Relaxed structures from a DFT study of Sn on Si's site at the Si core of the basal 90° Shockley partial in SiC (P63mc)

They can include metastable forms and reference structures, such as a clean host or a free molecule. Learned potentials proposed many of the starting structures, and made any amorphous part.

The defect in the dipole's cell (C448Si447Sn), relaxed in r2SCAN:
896
Lattice="19.5527 -20.1928 -1.5565 17.7566 20.1928 1.5522 0 0 12.3107" pbc="T T T"
Si 8.976 -2.386 -0.185
C 8.89 -5.503 -0.063
C 17.581 -17.964 -0.015
Si 19.372 -17.341 -0.01
C 19.456 -15.448 -0.011
Si 15.939 -14.793 -0.012
Si 21.244 -14.824 -0.011
C 15.969 -12.902 -0.012
C 21.283 -12.922 -0.013
Si 14.205 -12.271 -0.012
Si 19.512 -12.288 -0.012
Si 24.852 -12.312 -0.019
C 14.203 -10.398 -0.013
C 19.519 -10.396 -0.011
C 24.863 -10.401 -0.013
Si 12.428 -9.787 -0.014
Si 17.741 -9.764 -0.011
Si 23.081 -9.758 -0.012
Si 28.432 -9.764 -0.015
C 12.411 -7.914 -0.019
C 17.718 -7.872 -0.01
C 23.071 -7.848 -0.009
C 28.44 -7.837 -0.008
Si 8.883 -7.352 -0.035
Si 14.17 -7.281 -0.012
Si 19.487 -7.241 -0.009
Si 24.852 -7.203 -0.008
Si 30.235 -7.215 -0.012
C 14.128 -5.405 -0.009
C 19.432 -5.351 -0.007
C 24.818 -5.292 -0.001
C 30.26 -5.303 -0.011
Si 10.644 -4.887 -0.019
Si 5.411 -4.813 -0.021
Si 15.872 -4.748 -0.007
Si 21.196 -4.707 -0.008
Si 32.081 -4.695 -0.013
Si 26.603 -4.624 0.037
C 10.654 -3.056 -0.009
C 5.495 -2.926 -0.018
C 15.772 -2.857 0.001
C 21.08 -2.812 -0.01
C 32.157 -2.785 -0.025
Si 13.988 -2.254 0.003
Si 3.796 -2.238 0.011
Si 19.262 -2.198 -0.005
Si 24.624 -2.119 0.022
Si 30.353 -2.113 0.013
C 13.784 -0.367 0.027
C 19.053 -0.313 -0.003
C 36.022 -0.302 -0.003
C 26.523 -2.69 0.112
C 4.059 -0.346 0.071
Si 5.936 0.243 0.122
Si 11.991 0.228 0.07
Si 27.167 0.538 0.373
Si 9.407 0.204 1.201
C 8.075 -3.028 1.363
Si 25.075 0.535 1.405
C 8.969 2.094 1.413
C 20.234 -17.979 1.532
C 22.121 -15.466 1.529
C 16.806 -15.43 1.526
Si 23.921 -14.852 1.522
Si 18.585 -14.807 1.527
C 13.324 -12.878 1.527
C 18.622 -12.911 1.527
C 23.953 -12.941 1.522
Si 16.856 -12.279 1.526
Si 22.178 -12.296 1.526
C 11.548 -10.406 1.526
C 16.858 -10.396 1.526
C 22.189 -10.396 1.527
C 27.538 -10.412 1.523
Si 9.771 -9.805 1.523
Si 15.083 -9.774 1.526
Si 20.406 -9.762 1.528
Si 25.759 -9.757 1.525
C 9.764 -7.941 1.511
C 15.061 -7.891 1.525
C 20.388 -7.863 1.53
C 25.759 -7.834 1.53
Si 11.529 -7.324 1.526
Si 16.822 -7.256 1.529
Si 22.163 -7.227 1.53
Si 27.547 -7.191 1.535
C 6.258 -5.456 1.516
C 11.508 -5.463 1.529
C 16.77 -5.371 1.532
C 22.112 -5.333 1.532
C 27.553 -5.269 1.549
Si 8.031 -4.877 1.457
Si 13.241 -4.786 1.529
Si 18.523 -4.726 1.532
Si 23.883 -4.678 1.536
Si 29.383 -4.66 1.54
C 2.897 -2.872 1.543
C 13.168 -2.896 1.541
C 18.409 -2.833 1.534
C 23.759 -2.784 1.542
Si 6.377 -2.358 1.526
Si 11.397 -2.311 1.526
Si 16.608 -2.217 1.541
Si 21.929 -2.176 1.536
Si 33.119 -2.174 1.525
C 21.688 -0.293 1.531
C 33.365 -0.281 1.499
Si 19.89 0.328 1.541
Si 35.167 0.337 1.524
Si 29.926 0.399 1.523
C 14.382 2.177 1.55
C 19.723 2.22 1.542
Si 5.184 2.796 1.544
Si 10.753 2.756 1.515
Si 16.153 2.821 1.545
Si 21.467 2.865 1.54
Si 31.858 2.897 1.543
C 5.25 4.697 1.535
C 10.688 4.658 1.531
C 16.067 4.711 1.542
C 21.395 4.75 1.545
C 31.92 4.783 1.542
Si 7.057 5.307 1.508
Si 12.47 5.314 1.539
Si 17.838 5.354 1.542
C 7.077 7.228 1.527
C 12.444 7.225 1.54
C 17.798 7.249 1.543
C 23.117 7.283 1.547
C 28.423 7.329 1.544
Si 10.655 7.852 1.537
Si 16.013 7.868 1.543
Si 21.341 7.887 1.544
Si 26.648 7.919 1.548
C 10.658 9.77 1.541
C 16.008 9.762 1.544
C 21.329 9.765 1.542
C 26.642 9.779 1.538
Si 14.23 10.398 1.545
Si 19.558 10.395 1.543
Si 24.866 10.384 1.54
C 14.254 12.303 1.549
C 19.573 12.286 1.544
C 24.866 12.251 1.535
Si 16.043 12.927 1.548
Si 21.348 12.898 1.542
C 21.392 14.78 1.543
C 29.451 -2.762 1.562
Si 27.652 -2.095 1.615
C 11.156 -0.421 1.592
C 1.352 -0.317 1.551
C 16.39 -0.331 1.558
Si 3.158 0.303 1.568
Si 14.569 0.284 1.583
C 3.357 2.194 1.551
C 30.082 2.294 1.558
C 24.908 2.387 1.552
Si 26.66 2.993 1.603
C 26.663 4.849 1.574
Si 23.145 5.404 1.551
Si 28.423 5.467 1.55
C 16.102 14.82 1.552
Si 17.898 15.449 1.551
C 18.021 17.345 1.56
Si 16.277 17.995 1.559
C 28.154 -0.24 1.738
C 6.749 -0.523 1.758
C 8.28 -0.527 2.471
Si 8.81 -2.358 2.906
Si 8.882 -7.339 3.045
C 8.879 -5.479 3.02
Si 10.618 -4.831 3.049
Si 24.672 -2.121 3.046
C 24.407 -0.237 3.002
C 30.821 -0.246 3.014
Si 22.55 0.36 3.05
Si 7.943 2.718 2.971
C 7.955 4.641 3.026
C 17.577 -17.963 3.065
Si 19.369 -17.34 3.068
C 19.453 -15.447 3.066
Si 15.95 -14.779 3.066
Si 21.242 -14.823 3.066
C 15.976 -12.894 3.067
C 21.281 -12.921 3.064
Si 14.208 -12.273 3.067
Si 19.51 -12.287 3.066
Si 24.855 -12.313 3.058
C 14.206 -10.401 3.066
C 19.518 -10.396 3.067
C 24.865 -10.401 3.064
Si 12.431 -9.792 3.064
Si 17.74 -9.766 3.066
Si 23.083 -9.758 3.066
Si 28.432 -9.763 3.065
C 12.417 -7.924 3.059
C 17.717 -7.874 3.067
C 23.073 -7.847 3.068
C 28.441 -7.834 3.074
Si 14.172 -7.282 3.063
Si 19.485 -7.242 3.068
Si 24.855 -7.201 3.069
Si 30.236 -7.212 3.076
C 14.132 -5.405 3.064
C 19.43 -5.353 3.071
C 24.826 -5.291 3.07
C 30.264 -5.297 3.085
Si 5.412 -4.818 3.065
Si 15.872 -4.746 3.071
Si 21.193 -4.709 3.07
Si 32.089 -4.699 3.074
Si 26.616 -4.622 3.077
C 5.502 -2.941 3.073
C 10.576 -2.937 3.056
C 15.769 -2.853 3.078
C 21.071 -2.817 3.072
C 32.184 -2.802 3.078
C 26.561 -2.689 3.081
Si 3.793 -2.248 3.08
Si 13.979 -2.248 3.085
Si 19.258 -2.2 3.075
Si 30.411 -2.111 3.072
C 13.699 -0.366 3.14
C 3.978 -0.35 3.109
C 19.043 -0.315 3.073
C 36.006 -0.302 3.074
Si 5.77 0.24 3.146
Si 0.509 0.321 3.092
Si 17.244 0.311 3.086
Si 32.566 0.362 3.051
C 6.071 2.131 3.067
C 11.662 2.119 3.086
C 17.069 2.204 3.082
C 22.352 2.247 3.082
C 32.711 2.257 3.076
C 27.526 2.379 3.148
Si 2.49 2.83 3.092
Si 13.453 2.781 3.089
Si 18.824 2.843 3.079
Si 24.068 2.93 3.102
Si 34.486 2.872 3.076
Si 29.275 3.004 3.092
C 13.377 4.68 3.08
C 18.74 4.73 3.081
C 24.028 4.802 3.101
C 29.298 4.857 3.082
Si 9.759 5.278 3.065
Si 15.157 5.334 3.082
Si 20.5 5.373 3.082
Si 25.78 5.447 3.107
Si 31.069 5.44 3.081
C 9.758 7.206 3.075
C 15.122 7.237 3.082
C 20.463 7.262 3.082
C 25.768 7.313 3.091
Si 7.978 7.861 3.07
Si 13.334 7.857 3.082
Si 18.683 7.877 3.082
Si 23.992 7.905 3.086
Si 29.309 7.924 3.081
C 13.333 9.763 3.083
C 18.673 9.764 3.082
C 23.982 9.771 3.08
Si 11.554 10.414 3.082
Si 16.9 10.397 3.083
Si 22.211 10.391 3.081
C 11.571 12.336 3.086
C 16.921 12.295 3.085
C 22.217 12.27 3.08
Si 13.368 12.948 3.084
Si 18.702 12.917 3.084
Si 23.991 12.869 3.073
C 13.413 14.849 3.085
C 18.758 14.806 3.087
Si 20.543 15.427 3.085
Si 15.225 15.466 3.087
C 15.333 17.365 3.087
Si 18.922 17.979 3.096
Si 11.821 0.219 3.187
Si 27.876 0.566 3.445
Si 8.342 0.213 4.293
C 8.061 -3.007 4.496
Si 29.972 0.547 4.471
C 8.797 2.081 4.503
C 20.236 -17.977 4.605
Si 22.041 -17.359 4.609
C 22.121 -15.464 4.603
C 16.805 -15.431 4.606
Si 18.585 -14.808 4.607
Si 23.92 -14.85 4.596
C 13.321 -12.882 4.605
C 18.622 -12.912 4.606
C 23.953 -12.94 4.597
Si 16.856 -12.278 4.606
Si 22.178 -12.296 4.602
C 11.548 -10.406 4.603
C 16.858 -10.395 4.606
C 22.189 -10.395 4.604
C 27.537 -10.413 4.599
Si 9.772 -9.806 4.598
Si 15.083 -9.772 4.604
Si 20.407 -9.761 4.605
Si 25.759 -9.756 4.603
C 9.765 -7.943 4.584
C 15.06 -7.889 4.604
C 20.39 -7.861 4.607
C 25.758 -7.832 4.608
Si 11.527 -7.321 4.589
Si 16.822 -7.255 4.606
Si 22.166 -7.224 4.607
Si 27.542 -7.182 4.614
C 6.259 -5.462 4.597
C 11.507 -5.457 4.582
C 16.769 -5.371 4.609
C 22.119 -5.327 4.608
C 27.531 -5.245 4.626
Si 8.022 -4.868 4.556
Si 13.247 -4.797 4.603
Si 18.522 -4.726 4.61
Si 23.895 -4.67 4.606
Si 29.339 -4.609 4.604
C 2.9 -2.866 4.619
C 13.182 -2.918 4.613
C 18.407 -2.834 4.614
C 23.795 -2.768 4.597
C 29.335 -2.631 4.581
Si 11.416 -2.364 4.626
Si 6.38 -2.299 4.609
Si 16.609 -2.217 4.617
Si 21.941 -2.174 4.602
Si 33.13 -2.176 4.61
C 1.367 -0.317 4.639
C 16.404 -0.331 4.624
C 21.689 -0.293 4.58
C 33.365 -0.282 4.606
Si 14.595 0.286 4.64
Si 19.889 0.328 4.602
Si 35.164 0.338 4.616
Si 25.117 0.387 4.601
C 3.371 2.188 4.634
C 14.397 2.179 4.623
C 19.718 2.22 4.617
C 24.956 2.286 4.633
C 30.141 2.398 4.619
Si 10.684 2.683 4.599
Si 5.205 2.782 4.627
Si 16.161 2.824 4.621
Si 21.46 2.865 4.618
Si 31.892 2.94 4.617
C 10.655 4.618 4.61
C 5.257 4.686 4.615
C 16.072 4.713 4.62
C 21.392 4.751 4.621
C 26.661 4.836 4.648
C 31.94 4.813 4.618
Si 7.064 5.293 4.588
Si 12.453 5.294 4.616
Si 17.84 5.356 4.62
Si 23.139 5.417 4.627
Si 28.422 5.457 4.627
C 7.08 7.22 4.604
C 12.436 7.213 4.618
C 17.8 7.25 4.621
C 23.114 7.291 4.624
C 28.423 7.323 4.621
Si 10.652 7.851 4.614
Si 16.014 7.868 4.62
Si 21.339 7.89 4.622
Si 26.649 7.918 4.626
C 10.657 9.768 4.618
C 16.008 9.763 4.621
C 21.327 9.767 4.62
C 26.642 9.777 4.616
Si 14.231 10.401 4.621
Si 19.557 10.395 4.621
Si 24.867 10.386 4.617
C 14.253 12.309 4.622
C 19.573 12.285 4.622
C 24.867 12.256 4.612
Si 16.043 12.929 4.623
Si 21.348 12.897 4.62
C 16.099 14.824 4.625
C 21.392 14.778 4.621
Si 17.896 15.45 4.626
C 18.009 17.349 4.631
Si 16.257 17.994 4.629
Si 27.37 -2.065 4.67
C 6.597 -0.403 4.688
Si 3.185 0.298 4.665
Si 26.667 2.974 4.675
C 11.025 -0.534 4.836
C 26.894 -0.231 4.801
C 9.484 -0.555 5.513
Si 8.976 -2.386 5.971
C 17.587 -17.96 6.14
Si 19.376 -17.34 6.145
C 19.458 -15.447 6.144
Si 15.941 -14.787 6.143
Si 21.245 -14.823 6.143
C 15.97 -12.899 6.144
C 21.284 -12.921 6.142
Si 14.205 -12.27 6.143
Si 19.513 -12.286 6.143
Si 24.852 -12.312 6.135
C 14.203 -10.398 6.142
C 19.519 -10.395 6.144
C 24.863 -10.401 6.141
Si 12.428 -9.787 6.141
Si 17.741 -9.764 6.144
Si 23.081 -9.758 6.143
Si 28.432 -9.765 6.139
C 12.41 -7.914 6.136
C 17.718 -7.872 6.145
C 23.071 -7.847 6.145
C 28.44 -7.838 6.146
Si 8.883 -7.352 6.12
Si 14.17 -7.281 6.143
Si 19.487 -7.241 6.146
Si 24.852 -7.203 6.147
Si 30.237 -7.218 6.133
C 8.89 -5.503 6.092
C 14.128 -5.405 6.146
C 19.432 -5.351 6.148
C 30.263 -5.311 6.123
Si 10.644 -4.887 6.136
Si 5.411 -4.813 6.134
Si 15.872 -4.748 6.149
Si 21.196 -4.707 6.146
Si 32.082 -4.696 6.144
C 10.654 -3.056 6.146
C 5.495 -2.926 6.136
C 21.081 -2.812 6.145
C 32.161 -2.784 6.144
Si 30.357 -2.113 6.093
C 24.231 -0.261 6.104
C 36.023 -0.302 6.145
C 30.642 -0.213 6.08
Si 22.487 0.351 6.13
Si 32.503 0.372 6.125
C 11.689 2.12 6.142
Si 7.954 2.722 6.09
C 7.959 4.644 6.125
Si 9.76 5.281 6.144
Si 7.978 7.861 6.146
C 24.819 -5.29 6.151
Si 26.605 -4.624 6.184
C 15.772 -2.857 6.156
C 26.527 -2.684 6.233
Si 13.988 -2.254 6.159
Si 3.796 -2.238 6.165
Si 19.262 -2.198 6.15
Si 24.625 -2.118 6.162
C 13.784 -0.367 6.183
C 4.059 -0.346 6.226
C 19.053 -0.313 6.153
Si 11.991 0.228 6.226
Si 0.508 0.324 6.165
Si 17.239 0.31 6.166
C 6.101 2.14 6.183
C 17.067 2.203 6.163
C 22.344 2.246 6.152
C 32.7 2.26 6.155
C 27.515 2.357 6.227
Si 13.465 2.793 6.153
Si 18.824 2.84 6.159
Si 24.064 2.934 6.155
Si 34.484 2.87 6.158
Si 29.264 2.97 6.166
C 13.382 4.687 6.156
C 18.74 4.728 6.159
C 24.027 4.803 6.159
C 29.289 4.837 6.162
Si 15.16 5.337 6.157
Si 20.5 5.372 6.161
Si 25.781 5.444 6.181
Si 31.062 5.434 6.157
C 9.759 7.208 6.152
C 15.124 7.238 6.158
C 20.463 7.261 6.161
C 25.768 7.311 6.167
Si 13.335 7.856 6.156
Si 18.683 7.877 6.16
Si 23.992 7.904 6.163
Si 29.308 7.925 6.158
C 13.335 9.76 6.157
C 18.673 9.764 6.16
C 23.983 9.77 6.157
Si 11.557 10.408 6.157
Si 16.899 10.397 6.16
Si 22.211 10.39 6.158
C 11.577 12.322 6.16
C 16.921 12.295 6.161
C 22.218 12.269 6.158
Si 13.371 12.944 6.163
Si 18.702 12.917 6.161
Si 23.991 12.866 6.153
C 13.42 14.845 6.166
C 18.758 14.807 6.162
Si 20.543 15.429 6.162
Si 15.229 15.465 6.165
C 15.34 17.364 6.169
Si 18.924 17.98 6.171
Si 5.935 0.243 6.277
Si 27.175 0.537 6.531
Si 9.407 0.204 7.357
C 8.074 -3.028 7.518
C 29.337 -2.828 7.528
Si 8.03 -4.877 7.612
Si 25.078 0.532 7.561
C 8.969 2.095 7.568
C 20.237 -17.979 7.688
C 22.121 -15.466 7.684
C 16.814 -15.419 7.682
Si 23.921 -14.852 7.677
Si 18.59 -14.802 7.682
C 13.325 -12.875 7.683
C 18.625 -12.908 7.682
C 23.953 -12.941 7.676
Si 16.857 -12.278 7.682
Si 22.178 -12.296 7.681
C 11.548 -10.407 7.681
C 16.859 -10.395 7.682
C 22.189 -10.396 7.682
C 27.538 -10.411 7.678
Si 9.771 -9.805 7.679
Si 15.083 -9.774 7.682
Si 20.407 -9.762 7.683
Si 25.756 -9.76 7.681
C 9.764 -7.941 7.666
C 15.061 -7.891 7.681
C 20.388 -7.863 7.685
C 25.754 -7.841 7.685
Si 11.528 -7.324 7.681
Si 16.822 -7.256 7.684
Si 22.163 -7.227 7.685
Si 27.539 -7.201 7.689
C 6.258 -5.456 7.671
C 11.508 -5.463 7.684
C 16.77 -5.371 7.687
C 22.113 -5.333 7.687
C 27.537 -5.29 7.699
Si 13.241 -4.786 7.685
Si 18.524 -4.726 7.687
Si 23.885 -4.678 7.689
Si 29.356 -4.691 7.655
C 2.896 -2.872 7.696
C 13.167 -2.896 7.697
C 18.409 -2.833 7.69
C 23.767 -2.783 7.691
Si 6.376 -2.358 7.681
Si 11.396 -2.311 7.681
Si 16.608 -2.217 7.697
Si 21.933 -2.176 7.689
Si 33.167 -2.176 7.67
Si 27.616 -2.101 7.73
C 11.156 -0.421 7.747
C 1.352 -0.316 7.705
C 16.39 -0.331 7.714
C 21.689 -0.293 7.686
C 33.379 -0.277 7.653
Si 3.157 0.303 7.722
Si 14.569 0.284 7.738
Si 19.891 0.328 7.696
Si 35.177 0.339 7.676
Si 29.93 0.451 7.663
C 3.357 2.194 7.705
C 14.382 2.177 7.705
C 19.723 2.22 7.697
C 30.078 2.331 7.698
C 24.91 2.385 7.707
Si 5.184 2.796 7.699
Si 10.753 2.756 7.67
Si 16.153 2.821 7.701
Si 21.467 2.865 7.695
Si 31.862 2.911 7.696
C 5.25 4.697 7.69
C 10.688 4.659 7.686
C 16.067 4.711 7.698
C 21.395 4.749 7.7
C 26.664 4.848 7.729
C 31.922 4.793 7.696
Si 7.057 5.307 7.664
Si 12.47 5.314 7.695
Si 17.838 5.354 7.698
Si 23.146 5.404 7.706
Si 28.423 5.466 7.701
C 7.077 7.228 7.682
C 12.444 7.225 7.696
C 17.798 7.249 7.698
C 23.118 7.283 7.702
C 28.424 7.329 7.697
Si 10.655 7.852 7.693
Si 16.013 7.868 7.698
Si 21.341 7.887 7.7
Si 26.649 7.919 7.703
C 10.658 9.77 7.697
C 16.008 9.762 7.699
C 21.329 9.765 7.698
C 26.642 9.779 7.693
Si 14.231 10.398 7.698
Si 19.558 10.395 7.698
Si 24.866 10.384 7.695
C 14.255 12.302 7.699
C 19.573 12.286 7.699
C 24.866 12.251 7.69
Si 16.043 12.926 7.7
Si 21.348 12.898 7.697
C 16.103 14.82 7.701
C 21.392 14.78 7.698
Si 17.898 15.448 7.702
C 18.022 17.345 7.704
Si 16.278 17.994 7.699
Si 26.662 2.991 7.758
C 6.748 -0.523 7.913
C 28.169 -0.244 7.899
C 8.28 -0.527 8.627
Si 8.81 -2.358 9.061
Si 7.943 2.718 9.127
C 17.582 -17.96 9.221
Si 19.372 -17.339 9.225
C 19.455 -15.446 9.222
Si 15.952 -14.775 9.222
Si 21.243 -14.822 9.221
C 15.977 -12.891 9.222
C 21.282 -12.92 9.22
Si 14.208 -12.272 9.223
Si 19.511 -12.286 9.222
Si 24.854 -12.315 9.214
C 14.205 -10.4 9.222
C 19.519 -10.395 9.223
C 24.864 -10.404 9.219
Si 12.431 -9.792 9.219
Si 17.74 -9.765 9.222
Si 23.082 -9.759 9.221
Si 28.432 -9.762 9.22
C 12.417 -7.924 9.215
C 17.717 -7.873 9.223
C 23.071 -7.848 9.223
C 28.44 -7.832 9.23
Si 8.882 -7.339 9.201
Si 14.172 -7.282 9.218
Si 19.486 -7.242 9.224
Si 24.852 -7.205 9.224
Si 30.234 -7.199 9.231
C 8.879 -5.479 9.175
C 14.132 -5.406 9.219
C 19.431 -5.353 9.226
C 24.823 -5.294 9.225
C 30.258 -5.263 9.239
Si 5.411 -4.818 9.22
Si 10.618 -4.831 9.205
Si 15.872 -4.746 9.226
Si 21.195 -4.709 9.226
Si 32.122 -4.714 9.228
Si 26.613 -4.631 9.232
C 5.5 -2.941 9.228
C 10.576 -2.937 9.211
C 15.769 -2.853 9.233
C 32.363 -2.852 9.229
C 21.075 -2.817 9.227
C 26.563 -2.694 9.236
Si 3.79 -2.248 9.235
Si 13.979 -2.248 9.241
Si 19.26 -2.2 9.23
Si 24.673 -2.123 9.201
Sn 30.377 -2.107 9.235
C 19.043 -0.315 9.228
C 36.012 -0.301 9.23
C 24.407 -0.239 9.158
C 30.859 -0.051 9.164
Si 0.512 0.322 9.248
Si 17.245 0.311 9.241
Si 22.551 0.359 9.205
Si 32.611 0.408 9.204
C 6.071 2.131 9.222
C 11.662 2.119 9.241
C 17.069 2.204 9.237
C 22.353 2.246 9.237
C 32.732 2.291 9.23
Si 2.491 2.831 9.248
Si 13.453 2.781 9.245
Si 18.824 2.843 9.234
Si 34.5 2.888 9.231
Si 29.273 3.016 9.247
C 7.955 4.641 9.181
C 13.377 4.68 9.236
C 18.74 4.73 9.236
C 29.297 4.864 9.237
Si 9.759 5.278 9.22
Si 15.157 5.334 9.237
Si 20.5 5.373 9.238
Si 31.069 5.445 9.236
C 9.758 7.206 9.23
C 15.122 7.237 9.237
C 20.463 7.262 9.238
C 25.768 7.313 9.246
Si 7.978 7.861 9.225
Si 13.333 7.859 9.237
Si 18.683 7.877 9.237
Si 23.993 7.904 9.241
Si 29.308 7.924 9.237
C 13.332 9.765 9.238
C 18.673 9.764 9.237
C 23.982 9.771 9.235
Si 11.553 10.417 9.238
Si 16.899 10.398 9.238
Si 22.211 10.391 9.236
C 11.569 12.342 9.241
C 16.92 12.296 9.239
C 22.217 12.27 9.235
Si 13.37 12.943 9.236
Si 18.701 12.917 9.239
Si 23.99 12.869 9.229
C 13.421 14.837 9.232
C 18.757 14.807 9.241
Si 20.543 15.427 9.24
Si 15.233 15.465 9.238
C 15.367 17.363 9.228
Si 18.921 17.979 9.247
C 13.699 -0.366 9.295
C 3.977 -0.35 9.265
Si 5.769 0.24 9.301
Si 11.821 0.219 9.342
C 27.528 2.376 9.305
Si 24.07 2.929 9.257
C 24.03 4.801 9.256
Si 25.781 5.446 9.262
Si 27.879 0.559 9.607
Si 8.341 0.213 10.449
Si 29.976 0.592 10.642
C 9.765 -7.944 10.739
Si 11.527 -7.321 10.744
C 11.507 -5.457 10.737
Si 8.022 -4.868 10.711
C 8.06 -3.007 10.651
C 21.69 -0.293 10.736
C 8.797 2.081 10.658
Si 7.064 5.293 10.743
C 20.235 -17.977 10.763
Si 22.041 -17.359 10.766
C 22.121 -15.464 10.759
C 16.805 -15.432 10.761
Si 23.92 -14.85 10.752
Si 18.585 -14.808 10.762
C 13.321 -12.883 10.762
C 18.622 -12.912 10.761
C 23.953 -12.94 10.753
Si 16.856 -12.278 10.762
Si 22.178 -12.296 10.758
C 11.548 -10.407 10.758
C 16.858 -10.395 10.762
C 22.189 -10.396 10.76
C 27.537 -10.412 10.755
Si 9.772 -9.806 10.754
Si 15.083 -9.772 10.76
Si 20.407 -9.761 10.761
Si 25.757 -9.759 10.759
C 15.06 -7.889 10.759
C 20.389 -7.861 10.763
C 25.753 -7.839 10.764
Si 16.822 -7.255 10.762
Si 22.166 -7.225 10.763
Si 27.534 -7.19 10.77
C 6.258 -5.462 10.752
C 16.769 -5.371 10.764
C 22.119 -5.327 10.764
C 27.514 -5.265 10.785
Si 13.247 -4.798 10.758
Si 18.523 -4.726 10.765
Si 23.896 -4.672 10.763
Si 29.308 -4.631 10.798
C 2.899 -2.866 10.777
C 13.182 -2.918 10.768
C 18.408 -2.834 10.768
C 23.801 -2.768 10.757
Si 11.416 -2.364 10.781
Si 6.379 -2.299 10.764
Si 16.609 -2.217 10.772
Si 21.944 -2.174 10.759
Si 33.175 -2.177 10.773
C 6.596 -0.403 10.843
C 1.367 -0.317 10.796
C 16.404 -0.331 10.779
C 33.376 -0.278 10.761
Si 3.185 0.298 10.822
Si 14.595 0.286 10.796
Si 19.889 0.327 10.757
Si 35.173 0.34 10.774
Si 25.115 0.385 10.758
C 3.371 2.189 10.79
C 14.397 2.179 10.778
C 19.718 2.22 10.772
C 24.957 2.285 10.789
C 30.136 2.429 10.787
Si 10.684 2.683 10.754
Si 5.205 2.782 10.783
Si 16.161 2.824 10.776
Si 21.461 2.865 10.773
Si 26.668 2.973 10.831
Si 31.895 2.952 10.774
C 10.655 4.618 10.765
C 5.257 4.687 10.771
C 16.072 4.713 10.775
C 21.392 4.751 10.776
C 26.662 4.835 10.804
C 31.942 4.821 10.774
Si 12.453 5.294 10.772
Si 17.84 5.356 10.775
Si 23.139 5.417 10.782
Si 28.423 5.455 10.788
C 7.08 7.22 10.76
C 12.436 7.214 10.773
C 17.8 7.25 10.776
C 23.114 7.291 10.779
C 28.424 7.322 10.779
Si 10.652 7.853 10.77
Si 16.014 7.869 10.775
Si 21.339 7.89 10.777
Si 26.649 7.917 10.782
C 10.657 9.77 10.774
C 16.008 9.763 10.776
C 21.327 9.767 10.775
C 26.642 9.777 10.771
Si 14.231 10.402 10.776
Si 19.557 10.396 10.776
Si 24.867 10.386 10.772
C 14.253 12.308 10.778
C 19.572 12.286 10.777
C 24.867 12.256 10.767
Si 16.042 12.929 10.778
Si 21.347 12.898 10.775
C 16.1 14.825 10.78
C 21.391 14.779 10.777
Si 17.897 15.45 10.781
C 18.018 17.349 10.787
Si 16.27 17.994 10.784
C 29.207 -2.693 10.928
Si 27.337 -2.078 10.861
C 11.025 -0.534 10.991
C 26.888 -0.236 10.959
C 9.483 -0.555 11.669
C 30.642 -0.216 12.232
Si 7.954 2.722 12.246
C 24.228 -0.262 12.261
Si 0.507 0.324 12.323
Si 17.239 0.31 12.321
Si 22.485 0.35 12.286
Si 32.502 0.371 12.277
C 6.101 2.14 12.339
C 11.689 2.12 12.297
C 17.067 2.203 12.318
C 22.343 2.246 12.307
C 32.699 2.259 12.309
Si 13.465 2.793 12.308
Si 18.824 2.84 12.314
Si 24.063 2.934 12.31
Si 34.484 2.87 12.312
Si 29.263 2.966 12.338
C 7.959 4.644 12.281
C 13.382 4.687 12.311
C 18.74 4.728 12.315
C 24.026 4.803 12.314
C 29.289 4.834 12.328
Si 9.76 5.281 12.3
Si 15.16 5.337 12.312
Si 20.5 5.372 12.316
Si 25.781 5.444 12.336
Si 31.062 5.433 12.316
C 9.759 7.209 12.307
C 15.124 7.239 12.313
C 20.463 7.261 12.316
C 25.768 7.311 12.322
Si 7.978 7.861 12.302
Si 13.334 7.858 12.311
Si 18.683 7.877 12.315
Si 23.992 7.904 12.318
Si 29.308 7.925 12.315
C 13.334 9.763 12.313
C 18.672 9.764 12.315
C 23.983 9.771 12.312
Si 11.555 10.413 12.313
Si 16.899 10.398 12.316
Si 22.211 10.39 12.314
C 11.574 12.332 12.318
C 16.92 12.296 12.317
C 22.217 12.27 12.313
Si 13.373 12.94 12.323
Si 18.701 12.918 12.317
Si 23.991 12.866 12.308
C 13.426 14.834 12.33
C 18.757 14.808 12.319
Si 20.543 15.43 12.319
Si 15.235 15.464 12.325
C 15.372 17.363 12.339
Si 18.923 17.98 12.331
C 27.514 2.357 12.384
